Relaxed structures from a DFT study of the aqueous cleavage of the Si-F bond of Si(SiH3)3-F (a cluster model of silicon after a halogen's etch) by OH⁻; 6 further explicit waters

They can include metastable forms and fragments. Learned potentials proposed many of the starting structures.

The reactants' complex (1 F, 22 H, 7 O and 4 Si atoms, charge -1, singlet), relaxed in B3LYP-D4 in a continuum of water:
34
pbc="F F F"
Si 3.513 0.151 -0.289
Si 2.207 -1.662 -1.02
Si 1.121 -1.267 -3.067
Si 0.919 -2.723 0.631
F 3.365 -2.818 -1.416
O -2.712 -0.87 1.973
O -2.084 1.637 2.186
O -0.102 2.637 -1.538
O 0.434 0.087 -0.42
O -2.559 2.359 -0.229
O -2.244 -0.368 -0.714
O 0.446 1.182 2.035
H 3.216 1.377 -1.073
H 3.274 0.448 1.148
H 4.958 -0.165 -0.455
H 1.324 0.137 -3.512
H -0.339 -1.519 -2.966
H 1.668 -2.164 -4.122
H -0.49 -2.884 0.186
H 1.458 -4.08 0.928
H 0.923 -1.946 1.898
H -1.975 -1.373 2.349
H -2.423 2.156 0.771
H -2.399 2.166 2.932
H 0.237 1.764 -1.249
H -0.992 2.668 -1.122
H 0.463 0.463 0.503
H -0.518 -0.153 -0.557
H -3.39 2.85 -0.302
H -2.484 0.109 2.146
H -2.47 0.59 -0.684
H -2.449 -0.675 0.202
H -0.55 1.388 2.165
H 0.655 0.495 2.684

The products' complex (1 F, 22 H, 7 O and 4 Si atoms, charge -1, singlet), relaxed in B3LYP-D4 in a continuum of water:
34
pbc="F F F"
Si -1.775 3.054 -1.005
Si -0.384 2.023 0.589
Si 1.595 3.274 0.837
Si -1.498 1.89 2.652
F 1.08 -0.037 -2
O -0.042 0.45 0.143
O 2.807 -1.845 -1.264
O 0.817 -3.774 -1.583
O -0.408 -3.493 0.908
O -0.828 -1.773 -2.674
O 1.057 -1.337 1.932
O -2.069 -1.479 -0.135
H -2.098 4.44 -0.573
H -3.047 2.299 -1.162
H -1.107 3.12 -2.333
H 1.264 4.662 1.259
H 2.349 3.34 -0.444
H 2.481 2.666 1.867
H -0.654 1.19 3.658
H -1.795 3.259 3.153
H -2.779 1.146 2.518
H 0.438 0.276 -0.753
H 2.198 -1.117 -1.571
H 3.516 -1.878 -1.923
H 1.608 -3.2 -1.461
H 0.189 -3.178 -2.056
H 0.145 -2.803 1.342
H 0.051 -3.668 0.052
H -0.121 -1.1 -2.508
H -1.397 -1.7 -1.875
H 0.767 -1.058 2.813
H 0.685 -0.66 1.319
H -1.605 -2.251 0.266
H -1.44 -0.74 0.015

An intermediate (1 F, 22 H, 7 O and 4 Si atoms, charge -1, singlet), relaxed in B3LYP-D4 in a continuum of water:
34
pbc="F F F"
Si -2.884 -1.542 1.001
Si -1.376 -1.35 -0.788
Si -2.012 -0.089 -2.668
Si 0.4 -2.881 -0.977
F -2.409 -2.723 -1.572
O 1.681 1.143 -1.415
O 1.221 3.15 0.501
O -0.418 -0.038 0.028
O 0.647 -0.576 2.415
O -1.365 2.324 0.803
O 2.637 1.31 2.1
O 3.746 -0.098 0.018
H -4.282 -1.283 0.548
H -2.881 -2.926 1.559
H -2.631 -0.621 2.147
H -1.591 -0.741 -3.943
H -3.498 0.043 -2.748
H -1.463 1.299 -2.699
H 0.121 -4.133 -0.214
H 0.617 -3.305 -2.392
H 1.714 -2.372 -0.482
H 1.591 1.956 -0.872
H 0.251 2.987 0.632
H 1.335 4.112 0.485
H 0.331 0.309 -0.509
H 2.455 0.681 -1.019
H -0.033 -0.357 3.07
H 0.22 -0.397 1.529
H -1.106 1.407 0.497
H -1.956 2.663 0.114
H 2.179 2.02 1.598
H 1.92 0.664 2.313
H 3.409 0.374 0.822
H 3.431 -1.01 0.117
